Relaxed point defects in NaGeSbTe3 (Cm)

Each is one defect in a periodic cell, named by the atoms that it adds and removes. Nearby atoms may have rearranged, and its site needn't be the most stable one. Unless it was free, the lattice is the bulk crystal's, which may come from another functional.

Sb in place of one Te atom (Ge8Na8Sb9Te23, charge -2, atomic moments summing to 0.5 μB), loosely relaxed in r2SCAN+rVV10:
48
Lattice="-2.5647 -8.6188 5.6309 -2.5647 8.6188 5.6309 -12.0518 0 -5.798" pbc="T T T"
Te -13.19 0.014 -2.996
Sb -10.94 -2.02 -2.075
Sb -10.94 2.03 -2.077
Te -9.333 -4.251 -0.988
Te -9.327 4.257 -0.993
Sb -9.325 0.004 -0.903
Na -7.024 -2.147 -0.062
Na -7.024 2.153 -0.059
Te -12.441 -6.501 0.728
Te -12.596 -2.193 0.743
Te -12.58 2.186 0.737
Te -12.439 6.474 0.738
Ge -10.697 -4.36 1.346
Te -5.066 -4.244 1.287
Ge -11.027 -0.017 1.308
Ge -10.68 4.291 1.346
Te -5.073 4.269 1.283
Te -4.947 0.01 1.382
Ge -3.013 -2.052 1.825
Ge -3.006 2.097 1.828
Te -15.8 -4.204 2.544
Te -15.788 4.238 2.549
Te -8.712 -6.413 2.595
Te -8.592 -2.128 2.609
Te -15.759 0.011 2.645
Te -8.605 2.117 2.603
Te -8.706 6.413 2.599
Sb -13.84 -2.141 3.432
Sb -13.841 2.164 3.431
Sb -6.812 -4.313 3.492
Sb -6.813 4.253 3.492
Sb -6.631 -0.042 3.679
Te -11.875 -0.002 4.457
Te -4.95 -6.557 4.818
Te -4.954 6.547 4.814
Te -4.914 -2.212 4.882
Te -4.915 2.209 4.879
Na -2.672 -4.419 5.424
Na -2.676 4.376 5.424
Na -9.683 -2.152 5.537
Na -2.711 -0.012 5.478
Na -9.686 2.161 5.535
Ge -13.273 -0.029 6.82
Te -7.706 0.017 6.822
Ge -5.737 -2.277 7.483
Ge -5.721 2.322 7.481
Sb -9.299 -0.03 9.076
Na -5.225 -0.02 11.145

Sb in place of one Na atom (Ge8Na7Sb9Te24, charge +2), relaxed in r2SCAN+rVV10:
48
Lattice="-2.5647 -8.6188 5.6309 -2.5647 8.6188 5.6309 -12.0518 0 -5.798" pbc="T T T"
Sb -11.343 -2.229 -2.25
Sb -11.334 2.206 -2.244
Te -9.44 0.003 -1.065
Te -9.477 -4.278 -0.965
Te -9.472 4.277 -0.964
Na -7.19 -2.101 -0.171
Na -7.193 2.094 -0.163
Sb -0.16 -0.001 -0.055
Te -12.592 -6.418 0.887
Te -12.593 6.424 0.889
Te -12.328 -2.057 1.038
Te -12.328 2.062 1.036
Te -5.079 -4.319 1.115
Te -4.989 -0.002 1.08
Te -5.082 4.313 1.111
Ge -10.439 0.007 1.422
Ge -10.54 -4.194 1.53
Ge -10.536 4.198 1.532
Ge -3.159 -2.209 1.694
Ge -3.167 2.179 1.69
Te -8.528 -6.532 2.636
Te -15.806 -4.279 2.555
Te -8.601 -2.258 2.613
Te -8.606 2.269 2.617
Te -15.811 4.278 2.554
Te -8.533 6.548 2.628
Te -15.9 -0.001 2.753
Te -1.291 0.002 2.825
Sb -6.722 -4.354 3.39
Sb -6.726 4.369 3.384
Sb -13.78 -2.179 3.482
Sb -6.391 0.004 3.486
Sb -13.765 2.147 3.49
Te -4.641 -6.412 4.821
Te -4.866 -2.087 4.76
Te -12.093 0.001 4.761
Te -4.873 2.102 4.757
Te -4.641 6.414 4.82
Na -2.519 -4.127 5.488
Na -9.795 -2.174 5.452
Na -9.8 2.158 5.456
Na -2.517 4.131 5.488
Na -2.633 0.009 5.635
Te -7.707 -0.005 6.758
Ge -13.444 0.003 7.129
Ge -5.882 -2.111 7.291
Ge -5.886 2.093 7.29
Sb -9.154 0.006 9.18

Sb in place of one Na atom (Ge8Na7Sb9Te24, charge +1, atomic moments summing to 0.5 μB), relaxed in r2SCAN+rVV10:
48
Lattice="-2.5647 -8.6188 5.6309 -2.5647 8.6188 5.6309 -12.0518 0 -5.798" pbc="T T T"
Te -13.208 0 -2.926
Sb -11.209 -2.23 -2.166
Sb -11.206 2.207 -2.169
Te -9.289 0.002 -1.178
Te -9.359 -4.327 -1.019
Te -9.356 4.327 -1.022
Na -7.105 -2.115 -0.125
Na -7.103 2.108 -0.125
Sb -0.147 -0.001 -0.03
Te -12.628 -6.405 0.733
Te -12.622 6.403 0.732
Te -12.41 -2.053 0.786
Te -12.406 2.067 0.788
Te -5.045 -4.314 1.244
Ge -10.597 0.008 1.212
Te -4.948 -0.007 1.207
Te -5.051 4.293 1.236
Ge -10.683 -4.173 1.346
Ge -10.679 4.191 1.343
Ge -3.065 -2.25 1.821
Ge -3.082 2.19 1.812
Te -8.553 -6.536 2.61
Te -15.716 -4.3 2.624
Te -8.677 -2.262 2.572
Te -8.681 2.279 2.576
Te -15.72 4.297 2.624
Te -8.561 6.563 2.603
Te -15.816 -0.002 2.78
Sb -6.807 -4.333 3.448
Sb -6.815 4.365 3.434
Sb -13.713 -2.138 3.522
Sb -6.585 0.021 3.456
Sb -13.697 2.106 3.528
Te -12.005 0.002 4.725
Te -5.008 -2.06 4.801
Te -5.015 2.09 4.8
Te -4.694 -6.42 4.887
Te -4.701 6.418 4.885
Na -2.631 -4.107 5.47
Na -9.667 -2.14 5.497
Na -9.669 2.128 5.504
Na -2.63 4.115 5.469
Na -2.751 0.015 5.571
Te -7.628 -0.017 6.915
Ge -13.576 0.001 6.997
Ge -5.819 -2.154 7.403
Ge -5.828 2.107 7.404
Sb -9.24 0.013 9.241

Ge in place of one Te atom (Ge9Na8Sb8Te23, charge -2), relaxed in r2SCAN+rVV10:
48
Lattice="-2.5647 -8.6188 5.6309 -2.5647 8.6188 5.6309 -12.0518 0 -5.798" pbc="T T T"
Te -13.244 0.003 -3.049
Sb -10.769 -1.858 -2.025
Sb -10.769 1.858 -2.026
Te -9.363 -4.214 -0.96
Te -9.36 4.211 -0.966
Ge -9.284 -0.001 -0.858
Na -7.087 -2.048 -0.078
Na -7.09 2.045 -0.076
Te -12.393 -6.541 0.846
Te -12.652 -2.203 0.791
Te -12.644 2.196 0.793
Te -12.389 6.533 0.849
Te -5.108 -4.222 1.245
Ge -10.956 -0.01 1.197
Te -5.115 4.224 1.238
Ge -10.681 -4.335 1.405
Te -4.908 -0.001 1.391
Ge -10.672 4.301 1.401
Ge -2.96 -2.055 1.822
Ge -2.96 2.066 1.824
Te -15.846 4.211 2.546
Te -8.731 -6.414 2.606
Te -8.607 -2.122 2.616
Te -15.767 0.004 2.595
Te -8.615 2.116 2.615
Te -8.731 6.41 2.605
Sb -13.864 -2.154 3.384
Sb -13.859 2.161 3.384
Sb -6.824 -4.282 3.466
Sb -6.823 4.257 3.464
Sb -6.59 -0.019 3.7
Te -11.829 -0.005 4.376
Te -4.943 -6.559 4.798
Te -4.943 6.551 4.795
Te -4.928 -2.226 4.884
Te -4.929 2.228 4.881
Na -2.669 -4.443 5.442
Na -2.736 0.001 5.434
Na -2.663 4.433 5.446
Na -9.716 -2.188 5.543
Na -9.719 2.19 5.543
Ge -13.085 -0.013 6.81
Te -7.778 0.006 6.768
Ge -5.814 -2.339 7.471
Ge -5.802 2.348 7.47
Te -3.801 -4.203 8.341
Sb -9.279 -0.015 9.077
Na -5.212 -0.004 11.112

Ge in place of one Te atom (Ge9Na8Sb8Te23, charge -3, atomic moments summing to 0.5 μB), relaxed in r2SCAN+rVV10:
48
Lattice="-2.5647 -8.6188 5.6309 -2.5647 8.6188 5.6309 -12.0518 0 -5.798" pbc="T T T"
Te -13.226 0.004 -3.03
Sb -10.794 -1.872 -1.957
Sb -10.793 1.872 -1.959
Te -9.341 -4.233 -0.977
Te -9.339 4.231 -0.978
Ge -9.284 -0.001 -0.86
Na -7.115 -2.048 -0.084
Na -7.115 2.047 -0.083
Te -12.598 -2.2 0.746
Te -12.594 2.194 0.743
Te -12.424 -6.519 0.768
Te -12.424 6.508 0.772
Te -5.113 -4.213 1.238
Ge -10.982 -0.008 1.151
Te -5.119 4.219 1.231
Ge -10.701 -4.356 1.358
Te -4.933 0.002 1.381
Ge -10.699 4.332 1.357
Ge -2.958 -2.053 1.828
Ge -2.956 2.067 1.827
Te -15.839 -4.22 2.538
Te -15.835 4.228 2.54
Te -8.717 -6.417 2.617
Te -8.593 -2.128 2.63
Te -15.782 0.002 2.622
Te -8.598 2.115 2.629
Te -8.717 6.411 2.616
Sb -13.867 -2.145 3.439
Sb -13.867 2.149 3.438
Sb -6.8 -4.288 3.48
Sb -6.803 4.261 3.478
Sb -6.615 -0.018 3.686
Te -11.857 -0.002 4.388
Te -4.926 -6.562 4.807
Te -4.931 6.553 4.806
Te -4.91 -2.23 4.888
Te -4.912 2.225 4.886
Na -2.643 -4.427 5.449
Na -9.715 -2.183 5.546
Na -2.704 -0.005 5.465
Na -9.715 2.187 5.548
Na -2.649 4.414 5.455
Ge -13.206 -0.009 6.808
Te -7.782 0.004 6.77
Ge -5.784 -2.36 7.474
Ge -5.777 2.37 7.474
Sb -9.302 -0.012 9.061
Na -5.205 -0.011 11.131

Ge in place of one Na atom (Ge9Na7Sb8Te24, charge +1), loosely relaxed in r2SCAN+rVV10:
48
Lattice="-2.5647 -8.6188 5.6309 -2.5647 8.6188 5.6309 -12.0518 0 -5.798" pbc="T T T"
Te -13.32 0.001 -2.98
Sb -11.35 -2.196 -2.264
Sb -11.349 2.179 -2.261
Te -9.519 -4.312 -0.954
Te -9.463 0.001 -1.042
Te -9.515 4.313 -0.955
Na -14.555 -4.165 -0.287
Na -14.554 4.167 -0.288
Na -7.237 -2.129 -0.182
Na -7.236 2.124 -0.181
Ge -0.213 -0.002 -0.051
Te -12.596 -6.458 0.883
Te -12.594 6.463 0.882
Te -12.332 -2.093 1.032
Te -12.331 2.1 1.035
Te -5.072 -4.31 1.105
Te -5.036 -0.004 1.066
Te -5.073 4.305 1.102
Ge -10.606 -4.343 1.517
Ge -10.457 0.004 1.452
Ge -10.598 4.344 1.515
Ge -3.172 -2.158 1.664
Ge -3.169 2.139 1.665
Te -15.806 -4.279 2.565
Te -8.557 -2.231 2.637
Te -8.56 2.237 2.639
Te -15.805 4.279 2.565
Te -8.513 6.517 2.648
Te -8.509 -6.507 2.652
Te -15.931 -0.001 2.815
Sb -6.7 -4.328 3.4
Sb -6.703 4.334 3.395
Sb -13.798 -2.164 3.465
Sb -6.438 0.002 3.496
Sb -13.792 2.141 3.469
Te -12.106 -0.001 4.729
Te -4.597 -6.502 4.821
Te -4.815 -2.091 4.763
Te -4.821 2.104 4.761
Te -4.6 6.501 4.821
Na -9.812 -2.173 5.449
Na -9.816 2.164 5.452
Na -2.595 0.013 5.666
Te -7.696 -0.003 6.737
Ge -13.408 0.002 7.101
Ge -5.851 -2.098 7.275
Ge -5.851 2.082 7.274
Sb -9.08 0.002 9.183

Ge in place of one Sb atom (Ge9Na8Sb7Te24, charge +1), relaxed in r2SCAN+rVV10:
48
Lattice="-2.5647 -8.6188 5.6309 -2.5647 8.6188 5.6309 -12.0518 0 -5.798" pbc="T T T"
Te -13.232 -0.002 -3.139
Sb -11.32 -2.106 -2.179
Sb -11.311 2.091 -2.173
Te -9.572 -4.326 -0.913
Te -9.589 -0.001 -0.866
Te -9.57 4.325 -0.914
Na -14.489 -0.001 -0.303
Na -14.54 -4.49 -0.181
Na -7.322 -2.2 -0.177
Na -7.321 2.194 -0.176
Na -14.548 4.495 -0.186
Te -12.312 -6.548 1.109
Te -5.106 -4.285 1.068
Te -12.395 -2.241 1.059
Te -5.254 -0.006 1.132
Te -12.396 2.247 1.059
Te -5.108 4.282 1.069
Te -12.304 6.544 1.112
Ge -10.599 -4.387 1.575
Ge -3.426 -2.079 1.615
Ge -3.437 2.064 1.618
Ge -10.592 4.387 1.576
Ge -10.597 0.007 1.679
Te -15.867 -4.294 2.62
Te -15.866 4.291 2.62
Te -8.493 -6.541 2.69
Te -8.489 -2.109 2.686
Te -8.486 2.112 2.686
Te -8.489 6.546 2.691
Sb -13.932 -2.168 3.402
Sb -13.927 2.158 3.405
Sb -6.397 -4.321 3.583
Sb -6.741 0 3.566
Sb -6.395 4.324 3.584
Te -12.025 0 4.639
Te -5.099 -6.791 4.652
Te -5.088 6.781 4.653
Te -4.606 -2.321 4.767
Te -4.603 2.316 4.765
Na -9.845 -2.178 5.436
Na -9.844 2.178 5.436
Te -7.619 0.002 6.625
Ge -5.716 -2.297 7.236
Ge -12.865 0.005 7.186
Ge -5.72 2.281 7.23
Te -3.798 -0.001 8.27
Ge -9.237 0.004 8.697
Na -5.052 -0.014 11.083

Ge in place of one Sb atom (Ge9Na8Sb7Te24, charge -1), loosely relaxed in r2SCAN+rVV10:
48
Lattice="-2.5647 -8.6188 5.6309 -2.5647 8.6188 5.6309 -12.0518 0 -5.798" pbc="T T T"
Te -13.258 0.002 -3.049
Sb -11.332 -2.15 -2.174
Sb -11.316 2.147 -2.167
Te -9.51 -4.375 -0.928
Te -9.529 -0.002 -0.895
Te -9.507 4.377 -0.928
Na -7.311 -2.179 -0.183
Na -14.557 -0.001 -0.232
Na -7.311 2.176 -0.184
Te -5.141 -4.34 1.048
Te -12.448 -2.182 0.998
Te -12.45 2.184 0.997
Te -12.377 -6.478 1.075
Te -5.174 -0.004 1.068
Te -5.14 4.333 1.054
Te -12.379 6.476 1.078
Ge -10.39 -4.446 1.64
Ge -3.35 -2.143 1.572
Ge -10.681 0.004 1.551
Ge -3.352 2.133 1.569
Ge -10.389 4.443 1.638
Te -15.834 -4.345 2.567
Te -15.837 4.341 2.569
Te -8.532 -6.444 2.669
Te -8.522 -2.13 2.686
Te -8.521 2.128 2.683
Te -8.534 6.441 2.671
Sb -6.601 -4.341 3.446
Sb -13.91 -2.171 3.358
Sb -13.894 2.163 3.366
Sb -6.605 4.338 3.455
Sb -6.54 -0.002 3.56
Te -4.836 -6.556 4.715
Te -12.124 -0.004 4.674
Te -4.838 6.558 4.717
Te -4.706 -2.164 4.76
Te -4.702 2.161 4.759
Na -17.126 -0.007 5.396
Na -2.546 -4.397 5.522
Na -9.836 -2.094 5.484
Na -9.848 2.081 5.468
Na -2.549 4.4 5.522
Te -7.633 -0.002 6.754
Ge -5.792 -2.116 7.216
Ge -13.14 0 7.171
Ge -5.791 2.11 7.212
Te -3.855 -0.001 8.384
Ge -8.934 0 9.141
